Relaxed crystal structures

KNb4O5F (P4/mmm), relaxed in PBE:
{"group": "P4/mmm", "cell": {"a": 4.18, "c": 8.488}, "sites": [["K", "1a", 0, 0, 0], ["Nb", "2e", 0, 0.5, 0.5], ["Nb", "2h", 0.5, 0.5, 0.2633], ["O", "1b", 0, 0, 0.5], ["O", "4i", 0, 0.5, 0.2517], ["F", "1c", 0.5, 0.5, 0]]}

KNb4O6 (P4/mmm), relaxed in PBE:
{"group": "P4/mmm", "cell": {"a": 4.17, "c": 8.306}, "sites": [["K", "1a", 0, 0, 0], ["Nb", "2e", 0, 0.5, 0.5], ["Nb", "2h", 0.5, 0.5, 0.2415], ["O", "1b", 0, 0, 0.5], ["O", "4i", 0, 0.5, 0.246], ["O", "1c", 0.5, 0.5, 0]]}

KNbO3 (Pm-3m), relaxed in PBE:
{"group": "Pm-3m", "cell": {"a": 4.027}, "sites": [["K", "1a", 0, 0, 0], ["Nb", "1b", 0.5, 0.5, 0.5], ["O", "3c", 0, 0.5, 0.5]]}

KMoO3 (Pm-3m), relaxed in PBE:
{"group": "Pm-3m", "cell": {"a": 3.948}, "sites": [["K", "1a", 0, 0, 0], ["Mo", "1b", 0.5, 0.5, 0.5], ["O", "3c", 0, 0.5, 0.5]]}

KWO3 (Pm-3m), relaxed in PBE:
{"group": "Pm-3m", "cell": {"a": 3.957}, "sites": [["K", "1a", 0, 0, 0], ["W", "1b", 0.5, 0.5, 0.5], ["O", "3c", 0, 0.5, 0.5]]}

KMo4O3N3 (P-4m2), relaxed in PBE:
{"group": "P-4m2", "cell": {"a": 4.061, "c": 8.151}, "sites": [["K", "1a", 0, 0, 0], ["Mo", "2g", 0, 0.5, 0.4925], ["Mo", "2f", 0.5, 0.5, 0.2426], ["N", "1d", 0, 0, 0.5], ["N", "2g", 0, 0.5, 0.249], ["O", "2g", 0, 0.5, 0.7518], ["O", "1b", 0.5, 0.5, 0]]}

MoN (Pm-3m), relaxed in PBE:
{"group": "Pm-3m", "cell": {"a": 4.109}, "sites": [["Mo", "3c", 0, 0.5, 0.5], ["N", "3d", 0.5, 0, 0]]}

KWMoO6 (F-43m), relaxed in PBE:
{"group": "F-43m", "cell": {"a": 7.772}, "sites": [["K", "4c", 0.25, 0.25, 0.25], ["Mo", "4a", 0, 0, 0], ["W", "4b", 0.5, 0.5, 0.5], ["O", "24f", 0.2505, 0, 0]]}

K3Nb2W2O12 (P-4m2), relaxed in PBE:
{"group": "P-4m2", "cell": {"a": 5.593, "c": 7.985}, "sites": [["K", "1b", 0.5, 0.5, 0], ["K", "1c", 0.5, 0.5, 0.5], ["K", "1d", 0, 0, 0.5], ["Nb", "2g", 0, 0.5, 0.2339], ["W", "2g", 0, 0.5, 0.7439], ["O", "2g", 0, 0.5, 0.9955], ["O", "2g", 0, 0.5, 0.5064], ["O", "8l", 0.2556, 0.2474, 0.2498]]}

K2NbWO6 (Fm-3m), relaxed in PBE:
{"group": "Fm-3m", "cell": {"a": 7.984}, "sites": [["K", "8c", 0.25, 0.25, 0.25], ["Nb", "4a", 0, 0, 0], ["W", "4b", 0.5, 0.5, 0.5], ["O", "24e", 0.2542, 0, 0]]}

KNaMo2O6 (Fm-3m), relaxed in PBE:
{"group": "Fm-3m", "cell": {"a": 7.844}, "sites": [["K", "4a", 0, 0, 0], ["Na", "4b", 0.5, 0.5, 0.5], ["Mo", "8c", 0.25, 0.25, 0.25], ["O", "24d", 0, 0.25, 0.25]]}

KReO3 (Pm-3m), relaxed in PBE:
{"group": "Pm-3m", "cell": {"a": 3.923}, "sites": [["K", "1a", 0, 0, 0], ["Re", "1b", 0.5, 0.5, 0.5], ["O", "3c", 0, 0.5, 0.5]]}

K2TiReO6 (Fm-3m), relaxed in PBE:
{"group": "Fm-3m", "cell": {"a": 7.852}, "sites": [["K", "8c", 0.25, 0.25, 0.25], ["Ti", "4a", 0, 0, 0], ["Re", "4b", 0.5, 0.5, 0.5], ["O", "24e", 0.2553, 0, 0]]}
